Relaxed surfaces of Rb2OsO5 (Pnma)

Miller indices refer to the conventional cell with roughly a = 7.9 Å, b = 6.2 Å, c = 12.2 Å. A slab's termination, or an adsorbate's site, needn't be the most stable one. Unless it was free, the lattice is the bulk crystal's, which may come from another functional.

A (111) slab (100 O, 20 Os and 40 Rb atoms), relaxed in r2SCAN with the first 36 atoms held:
160
Lattice="10.0236 0 0 3.8417 12.9362 0 0 0 38.5837" pbc="T T F"
Rb 3.893 1.897 16.979
Rb 7.916 3.975 16.982
Rb 9.791 10.797 17.087
Rb 13.814 12.875 17.091
O 3.192 4.604 17.483
O 7.072 12.066 17.489
O 5.563 5.476 17.789
Rb 6.882 8.048 17.759
O 6 0.405 18.165
O 2.909 6.964 18.202
Os 4.035 5.692 18.643
O 10.163 8.349 18.608
O 9.038 6.07 18.789
O 8.654 1.759 18.908
O 2.105 0.637 19.21
Rb 2.859 9.538 19.206
Os 6.739 11.928 19.215
O 6.283 2.597 19.298
O 7.582 10.339 19.286
Os 7.126 1.009 19.369
Rb 11.007 3.398 19.378
O 11.76 12.3 19.374
O 5.212 11.177 19.676
O 4.828 6.867 19.795
Os 9.83 7.244 19.941
O 3.702 4.587 19.976
O 10.956 5.972 20.381
O 7.865 12.531 20.419
Rb 6.984 4.888 20.825
O 8.302 7.46 20.794
O 6.793 0.87 21.095
O 10.673 8.332 21.1
Rb 0.051 0.062 21.493
Rb 4.074 2.139 21.496
Rb 5.95 8.961 21.602
Rb 9.973 11.039 21.605
O 10.797 3.338 8.319
Rb 1.855 6.049 8.521
O 11.511 10.946 8.627
Rb 4.391 11.443 8.566
Rb 3.502 1.688 8.721
O 10.484 8.667 8.696
O 4.089 4.384 8.837
O 7.114 11.817 8.849
O 3.217 8.846 9.033
Os 11.744 9.491 9.631
O 0.757 1.144 9.655
Os 10.462 2.905 9.981
Rb 7.047 0.344 10.147
O 6.351 5.56 10.216
O 6.551 9.788 10.182
O 5.418 3.014 10.418
O 10.054 4.615 10.431
Os 4.849 4.721 10.413
Rb 8.455 7.623 10.45
O 8.847 2.426 10.512
O 3.708 6.112 10.543
Os 7.451 11.31 10.513
O 8.278 12.899 10.754
O 8.929 10.443 10.898
O 12.261 10.659 10.943
O 1.871 2.968 11.012
O 11.342 8.369 10.988
Rb 4.688 8.42 11.806
O 6.323 11.715 11.815
O 4.541 4.493 12.168
Rb 7.731 3.939 12.546
Rb 1.716 5.668 12.483
Rb 13.732 12.735 12.524
Rb 3.864 1.783 12.721
O 7.122 1.019 12.979
O 6.746 6.598 13.181
O 7.181 9 13.263
Rb 10.734 9.865 13.26
O 9.394 7.227 13.372
O 9.928 2.351 13.502
O 3.918 10.21 14.043
Os 7.875 7.61 14.133
O 2.865 7.819 14.352
O 2.456 3.577 14.452
Os 6.77 0.842 14.686
O 5.95 2.464 14.801
Rb 6.668 11.296 14.758
O 11.386 12.161 14.813
O 1.614 1.145 14.852
Os 0.921 2.834 14.857
O 10.053 4.396 14.875
Rb 4.806 5.271 14.9
O 5.202 0.081 15.049
O 8.427 8.822 15.375
Os 3.67 9.093 15.37
O 7.636 6.473 15.484
O 5.004 7.958 15.609
O 7.969 1.445 15.822
O 12.155 9.279 16.235
Rb 10.79 6.723 16.318
O 10.633 2.663 16.59
O 4.439 10.139 16.615
O 9.427 2.798 21.969
O 3.232 10.274 21.993
O 1.711 3.657 22.349
Rb 3.075 6.214 22.266
O 5.897 11.491 22.761
O 8.861 4.978 22.975
O 6.229 6.463 23.099
Os 10.195 3.843 23.214
O 5.438 4.115 23.208
O 8.664 12.855 23.535
Rb 9.059 7.665 23.684
O 3.812 8.54 23.709
Os 12.944 10.103 23.727
O 12.251 11.792 23.732
O 2.479 0.775 23.771
Rb 7.198 1.64 23.826
O 7.915 10.472 23.783
Os 7.095 12.094 23.897
O 11.409 9.359 24.132
O 11 5.117 24.232
O 9.947 2.726 24.541
Os 5.991 5.326 24.45
O 3.937 10.585 25.082
O 4.471 5.709 25.212
Rb 3.131 3.071 25.324
O 6.684 3.936 25.32
O 7.119 6.339 25.403
O 6.743 11.918 25.605
Rb 10.001 11.154 25.863
Rb 6.134 8.997 26.038
Rb 0.133 0.202 26.06
Rb 12.149 7.269 26.101
O 9.324 8.443 26.416
O 7.543 1.221 26.768
Rb 9.178 4.517 26.778
O 1.605 2.278 27.641
O 2.523 4.567 27.596
O 11.994 9.969 27.572
O 4.936 2.493 27.685
O 5.587 0.037 27.83
O 10.158 6.824 28.041
Os 6.414 1.626 28.07
Rb 5.41 5.313 28.134
O 5.018 10.51 28.071
Os 9.016 8.215 28.171
O 3.811 8.321 28.153
O 8.447 9.922 28.165
O 7.314 3.149 28.402
O 7.515 7.377 28.368
Rb 6.818 12.592 28.437
Os 3.403 10.031 28.603
O 13.108 11.792 28.929
Os 2.121 3.445 28.952
O 10.648 4.09 29.551
O 6.751 1.119 29.734
O 9.777 8.552 29.746
O 3.382 4.269 29.888
Rb 10.364 11.248 29.863
Rb 9.474 1.493 30.018
O 2.354 1.99 29.956
Rb 12.01 6.887 30.063
O 3.069 9.598 30.264

A (001) slab (20 O, 4 Os and 8 Rb atoms), relaxed in r2SCAN with the first 12 atoms held:
32
Lattice="6.2054 0 0 0 7.8718 0 0 0 27.5152" pbc="T T F"
Rb 4.654 2.648 11.648
Os 4.654 6.403 11.725
O 3.151 5.642 12.247
O 6.157 5.642 12.247
O 4.654 7.476 13.17
Rb 1.551 7.843 13.574
Rb 1.551 3.907 13.942
O 4.654 3.54 14.345
O 3.151 1.706 15.269
O 6.157 1.706 15.269
Os 4.654 2.467 15.79
Rb 4.654 6.584 15.867
Rb 4.654 0.178 8.091
O 1.551 0.299 8.345
O 0.071 2.181 9.259
O 3.032 2.181 9.259
Os 1.551 1.391 9.786
Rb 1.551 5.104 9.92
O 4.654 5.442 10.191
O 4.654 7.864 10.737
O 1.551 7.821 10.795
O 1.551 2.378 11.329
O 1.551 6.313 16.186
O 1.551 3.885 16.72
O 4.654 3.928 16.778
O 4.654 1.506 17.325
Rb 1.551 1.168 17.595
Os 1.551 5.327 17.729
O 0.071 6.117 18.256
O 3.032 6.117 18.256
O 1.551 4.235 19.17
Rb 4.654 4.114 19.424

A (212) slab (80 O, 16 Os and 32 Rb atoms), relaxed in r2SCAN with the first 60 atoms held:
128
Lattice="14.3374 0 0 4.3219 14.0469 0 0 0 29.3077" pbc="T T F"
O 11.795 4.816 12.297
O 16.482 8.235 12.264
Os 2.163 6.476 12.375
O 3.989 6.479 12.368
Rb 8.817 13.483 12.406
O 2.1 2.91 12.476
O 9.351 2.885 12.524
O 14.703 6.427 12.467
Rb 4.288 13.408 12.546
Rb 6.964 6.365 12.585
O 6.5 11.549 12.638
O 6.864 1.093 12.696
Rb 10.043 9.659 12.995
Os 7.718 2.584 13.092
Os 10.941 5.98 13.31
Rb 12.938 12.953 13.406
O 11.795 7.472 13.705
Rb 11.696 2.2 13.817
O 16.482 11.062 13.763
O 3.956 2.137 13.935
O 2.222 5.654 13.925
O 9.308 5.679 13.877
Rb 4.355 9.203 13.855
Os 2.159 2.089 14.026
O 14.671 2.085 14.033
Rb 14.164 9.128 13.995
O 2.178 0.329 14.137
O 6.864 3.748 14.104
O 7.1 8.858 14.505
O 8.436 1.798 14.575
O 10.223 12.249 14.733
O 11.56 5.189 14.803
O 11.795 10.299 15.203
O 16.482 13.718 15.171
Rb 4.495 4.918 15.313
O 3.989 11.962 15.275
Os 16.5 11.958 15.282
O 9.351 8.368 15.431
O 16.438 8.393 15.383
O 14.703 11.91 15.373
O 2.178 2.985 15.545
Rb 14.304 4.844 15.453
Rb 6.964 11.847 15.491
O 6.864 6.575 15.603
Rb 5.721 1.094 15.902
Os 7.718 8.067 15.998
Os 10.941 11.463 16.216
Rb 8.616 4.388 16.313
O 11.795 12.954 16.611
O 12.16 2.498 16.669
Rb 11.696 7.682 16.723
Rb 14.371 0.639 16.761
O 3.956 7.62 16.841
O 16.559 11.137 16.831
O 9.308 11.162 16.784
Rb 9.842 0.564 16.902
O 14.671 7.568 16.94
Os 16.497 7.571 16.933
O 2.178 5.812 17.043
O 6.864 9.231 17.011
O 6.988 13.91 7.941
O 11.617 0.057 8.352
Rb 8.942 11.892 8.639
Rb 4.192 12.724 8.651
O 11.905 12.017 8.84
O 0.835 1.188 9.183
O 2.894 2.598 9.238
O 9.801 1.604 9.278
Os 2.597 0.872 9.369
O 13.601 10.269 9.442
O 6.401 11.056 9.373
O 4.368 0.606 9.749
Rb 7.281 0.616 9.803
Os 11.083 0.523 9.939
O 10.976 9.675 10.025
Rb 9.929 4.122 10.232
Os 12.148 10.937 10.219
O 11.848 1.923 10.726
Rb 14.421 3.425 10.726
O 16.648 13.484 10.697
Rb 12.889 7.607 10.758
O 14.151 13.61 10.757
O 2.216 0.027 10.882
O 2.131 5.549 10.884
Rb 15.958 10.781 10.975
Os 6.426 10.641 11.1
O 8.215 10.845 11.051
O 4.64 10.966 11.115
Rb 4.37 3.733 11.21
O 11.283 12.155 11.232
O 6.363 8.932 11.38
O 7.133 3.4 11.584
O 10.25 6.743 11.812
O 12.993 10.497 11.793
O 5.666 3.55 17.514
O 8.409 7.304 17.496
O 11.526 10.647 17.723
O 12.296 5.115 17.927
O 7.377 1.892 18.076
Rb 14.289 10.313 18.098
O 14.019 3.081 18.193
Os 12.234 3.406 18.208
O 10.444 3.202 18.257
Rb 2.701 3.266 18.333
O 16.528 8.497 18.424
O 16.444 14.02 18.425
Rb 5.77 6.44 18.549
O 4.509 0.436 18.551
O 2.011 0.563 18.61
Rb 4.238 10.622 18.582
O 6.811 12.124 18.582
Os 6.512 3.109 19.089
Rb 8.731 9.925 19.075
O 7.683 4.372 19.283
Os 7.576 13.524 19.369
Rb 11.378 13.431 19.504
O 14.291 13.441 19.559
O 12.258 2.991 19.935
O 5.059 3.778 19.865
Os 16.062 13.175 19.939
O 8.858 12.442 20.03
O 15.765 11.449 20.07
O 17.824 12.859 20.124
O 6.755 2.03 20.468
Rb 14.468 1.323 20.657
Rb 9.718 2.155 20.669
O 7.042 13.99 20.956
O 11.671 0.137 21.366

A (100) slab (40 O, 8 Os and 16 Rb atoms), relaxed in r2SCAN with the first 28 atoms held:
64
Lattice="6.2054 0 0 0 11.9832 0 0 0 31.5859" pbc="T T F"
O 1.551 8.399 12.253
Rb 1.551 11.097 13.145
Os 1.551 6.955 13.326
O 4.654 11.425 13.314
O 3.151 1.485 13.563
O 6.157 1.485 13.563
O 0.048 7.476 14.087
O 3.054 7.476 14.087
Os 4.654 0.963 14.324
O 1.551 5.433 14.335
Rb 4.654 5.105 14.505
O 4.654 2.408 15.397
O 1.551 0.049 15.828
Rb 1.551 2.812 15.764
Rb 4.654 9.171 15.822
O 4.654 11.934 15.757
O 1.551 9.575 16.189
Rb 1.551 6.878 17.081
O 4.654 6.55 17.25
Os 1.551 11.02 17.262
O 3.151 4.507 17.499
O 6.157 4.507 17.499
O 0.048 10.498 18.023
O 3.054 10.498 18.023
O 1.551 0.559 18.271
Os 4.654 5.028 18.26
Rb 4.654 0.886 18.441
O 4.654 3.584 19.333
O 1.551 0.165 7.908
Rb 4.654 9.154 7.862
O 1.551 9.573 8.098
Os 1.551 11.009 9.202
O 3.146 4.814 9.428
O 6.162 4.814 9.428
O 4.654 6.875 9.507
Rb 1.551 7.112 9.466
O 3.139 10.472 9.814
O 6.17 10.472 9.814
Os 4.654 5.18 10.236
O 1.551 0.307 10.487
Rb 4.654 0.765 10.704
O 4.654 3.558 11.035
Rb 1.551 3.174 11.368
O 4.654 5.936 11.828
Rb 4.654 8.738 11.819
O 1.551 5.929 11.904
O 4.654 6.054 19.682
Rb 1.551 3.245 19.767
O 1.551 6.047 19.758
Rb 4.654 8.809 20.218
O 1.551 8.425 20.551
Rb 1.551 11.219 20.882
O 4.654 11.676 21.099
Os 1.551 6.803 21.349
O 0.036 1.511 21.772
O 3.067 1.511 21.772
Rb 4.654 4.871 22.12
O 1.551 5.108 22.078
O 0.044 7.169 22.158
O 3.059 7.169 22.158
Os 4.654 0.974 22.384
O 4.654 2.41 23.488
Rb 1.551 2.829 23.724
O 4.654 11.818 23.677

A (100) slab (60 O, 12 Os and 24 Rb atoms), relaxed in r2SCAN with the first 28 atoms held:
96
Lattice="6.2054 0 0 0 11.9832 0 0 0 39.4576" pbc="T T F"
O 1.551 9.575 16.189
Rb 1.551 6.878 17.081
O 4.654 6.55 17.25
Os 1.551 11.02 17.262
O 3.151 4.507 17.499
O 6.157 4.507 17.499
O 0.048 10.498 18.023
O 3.054 10.498 18.023
O 1.551 0.559 18.271
Os 4.654 5.028 18.26
Rb 4.654 0.886 18.441
O 4.654 3.584 19.333
Rb 1.551 3.18 19.7
O 4.654 6.041 19.693
O 1.551 5.942 19.764
Rb 4.654 8.803 19.758
O 1.551 8.399 20.125
Rb 1.551 11.097 21.017
Os 1.551 6.955 21.198
O 4.654 11.425 21.186
O 3.151 1.485 21.435
O 6.157 1.485 21.435
O 0.048 7.476 21.959
O 3.054 7.476 21.959
Os 4.654 0.963 22.196
O 1.551 5.433 22.207
Rb 4.654 5.105 22.377
O 4.654 2.408 23.269
Rb 4.654 8.921 7.809
O 1.551 11.938 7.898
O 1.551 9.344 8.066
Os 1.551 10.778 9.172
O 3.138 4.619 9.425
O 6.171 4.619 9.425
O 4.654 6.664 9.488
Rb 1.551 6.901 9.503
O 3.153 10.248 9.755
O 6.156 10.248 9.755
Os 4.654 4.976 10.228
O 1.551 0.037 10.492
Rb 4.654 0.533 10.662
O 4.654 3.342 10.993
Rb 1.551 2.929 11.229
Rb 4.654 8.577 11.727
O 4.654 5.727 11.82
O 1.551 5.691 12.046
O 1.551 8.203 12.068
Rb 1.551 10.882 13.245
Os 1.551 6.893 13.318
O 4.654 11.268 13.335
O 3.156 1.345 13.414
O 6.152 1.345 13.414
O 0.042 7.517 13.988
O 3.061 7.517 13.988
Os 4.654 0.891 14.224
O 1.551 5.552 14.538
Rb 4.654 5.167 14.577
O 4.654 2.417 15.174
Rb 1.551 2.82 15.609
O 4.654 11.975 15.733
O 1.551 0.051 15.829
Rb 4.654 9.2 15.772
O 4.654 11.932 23.629
O 1.551 0.008 23.725
Rb 1.551 2.783 23.686
Rb 4.654 9.163 23.848
O 1.551 9.566 24.284
O 4.654 6.431 24.919
Rb 1.551 6.816 24.881
Os 1.551 11.092 25.234
O 3.145 4.466 25.47
O 6.164 4.466 25.47
O 0.053 10.639 26.044
O 3.05 10.639 26.044
O 1.551 0.715 26.123
Os 4.654 5.09 26.14
Rb 4.654 1.101 26.213
O 4.654 3.78 27.39
O 4.654 6.293 27.412
O 1.551 6.256 27.638
Rb 1.551 3.406 27.731
Rb 4.654 9.054 28.228
O 1.551 8.641 28.464
Rb 1.551 11.451 28.796
O 4.654 11.946 28.966
Os 1.551 7.007 29.23
O 0.05 1.735 29.703
O 3.053 1.735 29.703
Rb 4.654 5.082 29.954
O 1.551 5.319 29.97
O 0.035 7.364 30.032
O 3.068 7.364 30.032
Os 4.654 1.205 30.285
O 4.654 2.639 31.392
O 4.654 0.045 31.559
Rb 1.551 3.063 31.649

A (102) slab (60 O, 12 Os and 24 Rb atoms), relaxed in r2SCAN with the first 38 atoms held:
96
Lattice="6.2054 0 0 0 19.7852 0 0 0 30.2382" pbc="T T F"
Rb 1.551 15.424 12.571
O 1.551 10.448 12.718
Rb 4.654 18.721 12.66
Rb 1.551 2.058 12.81
O 4.654 10.332 12.753
Rb 4.654 5.355 12.899
O 4.654 1.995 13.173
O 1.551 5.403 13.443
Rb 4.654 13.033 13.634
O 1.551 12.7 13.792
Os 1.551 10.975 14.392
O 1.551 9.247 14.891
O 3.151 0.955 14.95
O 6.157 0.955 14.95
Os 4.654 1.876 14.996
Rb 4.654 8.71 14.99
O 3.151 15.778 14.971
O 6.157 15.778 14.971
O 4.654 3.63 15.058
O 1.551 3.627 15.18
Os 1.551 5.381 15.243
Rb 1.551 18.333 15.248
O 0.048 6.302 15.288
O 3.054 6.302 15.288
O 0.048 11.265 15.267
O 3.054 11.265 15.267
O 4.654 17.796 15.347
Os 4.654 16.068 15.847
O 4.654 14.343 16.446
Rb 1.551 14.01 16.604
O 4.654 1.855 16.795
O 1.551 5.263 17.065
Rb 1.551 1.903 17.339
Rb 4.654 5.199 17.428
O 4.654 16.595 17.521
O 1.551 16.711 17.485
Rb 1.551 8.322 17.578
Rb 4.654 11.619 17.667
O 1.551 4.215 7.916
Rb 1.551 15.81 8.079
Rb 4.654 18.665 8.244
O 4.654 15.779 8.333
O 1.551 18.706 8.572
Rb 4.654 6.899 9.099
O 1.551 6.423 9.295
Os 1.551 4.648 9.59
O 3.141 14.477 9.951
O 6.167 14.477 9.951
Os 4.654 15.358 10.109
O 1.551 2.948 10.19
O 3.179 9.491 10.172
O 6.129 9.491 10.172
Rb 4.654 2.448 10.289
Rb 1.551 11.914 10.346
O 0.041 19.775 10.345
O 3.062 19.775 10.345
O 3.158 4.845 10.356
O 6.15 4.845 10.356
O 4.654 17.104 10.411
Os 1.551 18.874 10.378
O 1.551 17.116 10.458
O 4.654 11.543 10.604
Os 4.654 9.817 11.07
O 4.654 8.087 11.719
Rb 1.551 7.786 11.828
O 4.654 15.152 11.892
O 1.551 18.88 12.195
O 4.654 8.163 18.043
O 1.551 11.891 18.346
Rb 4.654 19.257 18.41
O 1.551 18.956 18.519
Os 1.551 17.226 19.168
O 1.551 15.5 19.634
O 1.551 9.939 19.827
O 4.654 9.927 19.78
O 0.056 2.412 19.882
O 3.047 2.412 19.882
Rb 1.551 4.81 19.949
O 3.143 7.268 19.893
O 6.165 7.268 19.893
Os 4.654 8.169 19.86
Rb 4.654 15.129 19.892
O 4.654 4.309 20.048
Os 1.551 11.685 20.129
O 0.076 17.552 20.066
O 3.027 17.552 20.066
O 0.038 12.566 20.287
O 3.065 12.566 20.287
Os 4.654 2.609 20.648
O 4.654 0.835 20.943
Rb 1.551 0.359 21.139
O 4.654 8.337 21.667
O 1.551 11.264 21.906
Rb 1.551 8.378 21.994
Rb 4.654 11.233 22.159
O 4.654 3.043 22.322

A (101) slab (40 O, 8 Os and 16 Rb atoms), relaxed in r2SCAN with the first 28 atoms held:
64
Lattice="6.2054 0 0 0 14.3374 0 0 0 27.8787" pbc="T T F"
Os 1.551 6.619 11.349
O 4.654 2.778 11.641
O 0.048 7.473 11.698
O 3.054 7.473 11.698
Rb 1.551 2.642 12.169
Rb 4.654 9.842 12.218
O 1.551 10.381 12.303
Rb 4.654 0.034 12.376
Os 1.551 12.178 12.406
O 1.551 14.004 12.414
O 1.551 5.902 13.028
Rb 4.654 5.721 13.349
O 0.048 12.16 13.329
O 3.054 12.16 13.329
Rb 1.551 8.616 14.529
O 3.151 2.178 14.55
O 6.157 2.178 14.55
O 4.654 8.436 14.851
O 4.654 0.333 15.464
Os 4.654 2.159 15.472
Rb 1.551 14.304 15.502
O 4.654 3.956 15.576
Rb 1.551 4.495 15.661
Rb 4.654 11.696 15.709
O 3.151 6.864 16.181
O 6.157 6.864 16.181
O 1.551 11.56 16.238
Os 4.654 7.718 16.53
O 3.155 11.907 8.031
O 6.153 11.907 8.031
Rb 1.551 4.384 8.109
O 4.654 4.269 8.349
Rb 1.551 14.271 8.799
Os 4.654 11.998 8.936
O 4.654 13.787 8.882
Rb 4.654 7.31 9.212
Rb 1.551 9.977 9.234
O 4.654 10.162 9.174
O 3.147 2.584 9.576
O 6.161 2.584 9.576
O 1.551 7.18 9.621
Os 4.654 3.413 9.954
O 1.551 4.978 10.732
O 4.654 5.03 10.682
O 4.654 12.115 10.702
O 1.551 12.255 10.656
O 4.654 9.36 17.147
O 4.654 2.082 17.223
O 1.551 2.222 17.177
O 1.551 9.308 17.196
Os 1.551 10.925 17.925
O 4.654 7.157 18.258
O 0.044 11.753 18.302
O 3.058 11.753 18.302
Rb 4.654 4.361 18.644
O 1.551 4.175 18.704
Rb 1.551 7.027 18.666
Os 1.551 2.339 18.943
O 1.551 0.55 18.997
Rb 4.654 0.067 19.08
O 1.551 10.068 19.529
O 0.053 2.43 19.848
O 3.05 2.43 19.848
Rb 4.654 9.953 19.77

A (103) slab (60 O, 12 Os and 24 Rb atoms), relaxed in r2SCAN with the first 43 atoms held:
96
Lattice="6.2054 0 0 0 26.4817 0 0 0 29.1083" pbc="T T F"
Rb 1.551 0.751 12.018
O 4.654 0.754 12.387
O 4.654 20.73 12.412
Rb 4.654 24.134 12.433
Os 4.654 15.078 12.483
O 1.551 8.196 12.771
O 0.048 10.249 12.777
O 3.054 10.249 12.777
Rb 1.551 20.875 12.939
Rb 4.654 7.686 12.965
O 4.654 13.489 13.383
Rb 1.551 13.19 13.598
O 0.048 5.372 13.691
O 3.054 5.372 13.691
Os 1.551 4.457 13.812
O 4.654 2.702 13.946
O 4.654 15.898 14.034
O 1.551 16.006 13.979
O 1.551 2.721 14.066
Os 4.654 0.965 14.201
O 3.151 0.051 14.322
O 6.157 0.051 14.322
Rb 4.654 18.714 14.414
O 1.551 18.415 14.63
Rb 1.551 24.218 15.048
Rb 4.654 11.029 15.074
O 3.151 21.655 15.235
O 6.157 21.655 15.235
O 4.654 23.708 15.242
Os 1.551 16.826 15.53
O 1.551 4.669 15.626
Rb 1.551 7.771 15.58
O 1.551 11.174 15.601
O 4.654 7.774 15.949
O 4.654 1.268 15.974
Rb 4.654 4.672 15.995
Os 4.654 22.098 16.045
O 1.551 15.216 16.333
O 0.048 17.269 16.34
O 3.054 17.269 16.34
Rb 1.551 1.413 16.501
Rb 4.654 14.705 16.527
O 4.654 20.509 16.945
Rb 4.654 23.527 8.173
O 1.551 23.493 8.469
Rb 1.551 20.526 8.566
O 4.654 20.49 8.808
O 0.073 24.92 10.019
O 3.029 24.92 10.019
Os 1.551 23.995 10.216
O 1.551 9.031 10.389
O 4.654 22.256 10.499
Os 4.654 20.485 10.629
O 1.551 22.279 10.615
O 3.146 19.582 10.687
O 6.162 19.582 10.687
Rb 4.654 11.923 11.016
O 1.551 11.437 11.165
Rb 1.551 17.034 11.441
Rb 4.654 3.925 11.641
O 3.173 14.601 11.657
O 6.135 14.601 11.657
O 4.654 16.682 11.689
Os 1.551 9.815 11.943
O 1.551 4.126 12.04
O 1.551 24.311 12.012
Rb 1.551 20.06 17.058
O 0.046 12.326 17.331
O 3.057 12.326 17.331
O 4.654 9.728 17.443
Os 1.551 11.423 17.379
O 1.551 9.653 17.507
O 1.551 22.873 17.465
O 4.654 22.927 17.598
Os 4.654 7.999 17.76
O 3.16 7.083 17.923
O 6.148 7.083 17.923
Rb 4.654 25.637 17.932
O 1.551 25.275 18.098
Rb 1.551 4.694 18.542
O 4.654 4.189 18.725
O 0.063 2.304 18.912
O 3.039 2.304 18.912
Os 1.551 23.682 19.023
O 1.551 11.412 19.207
O 4.654 8.427 19.521
Rb 4.654 11.472 19.477
Os 4.654 2.624 19.619
O 1.551 22.056 19.803
Rb 1.551 8.538 19.875
O 0.078 24.155 19.858
O 3.024 24.155 19.858
Rb 4.654 21.806 19.989
O 4.654 0.922 20.201
Rb 1.551 0.45 20.462
O 4.654 3.338 21.193

A (201) slab (60 O, 12 Os and 24 Rb atoms), relaxed in r2SCAN with the first 42 atoms held:
96
Lattice="6.2054 0 0 0 25.226 0 0 0 28.8181" pbc="T T F"
O 1.551 19.488 12.164
Rb 1.551 22.33 12.17
O 4.654 22.694 12.229
Os 1.551 9.7 12.366
O 4.654 17.113 12.49
O 1.551 17.042 12.589
Os 4.654 24.454 12.713
O 1.551 11.461 12.85
Rb 4.654 11.825 12.909
O 4.654 14.666 12.914
O 4.654 0.936 13.281
O 0.048 9.442 13.251
O 3.054 9.442 13.251
Rb 1.551 14.397 13.389
Rb 1.551 1.434 13.504
Rb 1.551 5.708 13.486
Os 1.551 18.451 13.635
O 4.654 5.45 13.75
O 0.048 19.184 14.194
O 3.054 19.184 14.194
O 4.654 23.94 14.391
O 1.551 24.056 14.427
O 3.151 3.586 14.624
O 6.157 3.586 14.624
O 1.551 17.32 15.068
Os 4.654 4.319 15.183
Rb 4.654 17.062 15.332
Rb 4.654 21.335 15.314
Rb 4.654 8.373 15.429
O 1.551 21.834 15.537
O 3.151 13.328 15.567
O 6.157 13.328 15.567
O 1.551 8.104 15.904
Rb 1.551 10.945 15.909
O 4.654 11.309 15.968
Os 1.551 23.541 16.105
O 4.654 5.728 16.23
O 1.551 5.657 16.328
Os 4.654 13.07 16.452
O 1.551 0.076 16.589
Rb 4.654 0.44 16.648
O 4.654 3.281 16.654
Rb 4.654 5.912 7.95
O 3.153 10.566 8.053
O 6.155 10.566 8.053
O 1.551 5.573 8.309
Rb 1.551 8.375 8.729
O 4.654 8.593 8.714
O 1.551 3.049 8.89
Os 4.654 10.433 8.948
O 4.654 12.179 9.332
Rb 1.551 12.648 9.398
Os 1.551 4.522 9.784
Rb 1.551 17.059 9.882
O 4.654 16.872 10.045
O 3.146 5.205 10.202
O 6.162 5.205 10.202
O 4.654 10.106 10.686
O 1.551 10.236 10.698
O 3.141 14.977 10.878
O 6.167 14.977 10.878
O 1.551 3.696 11.399
Os 4.654 15.693 11.428
Rb 4.654 7.499 11.487
Rb 4.654 3.221 11.644
O 1.551 7.991 11.772
Rb 4.654 19.736 11.809
O 3.15 24.712 11.849
O 6.159 24.712 11.849
Rb 1.551 3.033 17.009
O 4.654 14.779 17.046
O 0.047 23.284 16.969
O 3.056 23.284 16.969
Rb 1.551 19.548 17.174
Rb 1.551 15.27 17.332
Os 1.551 7.077 17.39
O 4.654 19.073 17.419
O 0.038 7.793 17.94
O 3.065 7.793 17.94
O 4.654 12.533 18.121
O 1.551 12.664 18.132
O 0.044 17.565 18.616
O 3.059 17.565 18.616
O 1.551 5.898 18.773
Rb 4.654 5.711 18.936
Os 4.654 18.247 19.034
Rb 4.654 10.122 19.42
O 1.551 10.59 19.486
Os 1.551 12.337 19.87
O 4.654 19.721 19.928
O 1.551 14.177 20.104
Rb 4.654 14.394 20.089
O 4.654 17.197 20.509
O 0.051 12.204 20.765
O 3.052 12.204 20.765
Rb 1.551 16.858 20.868
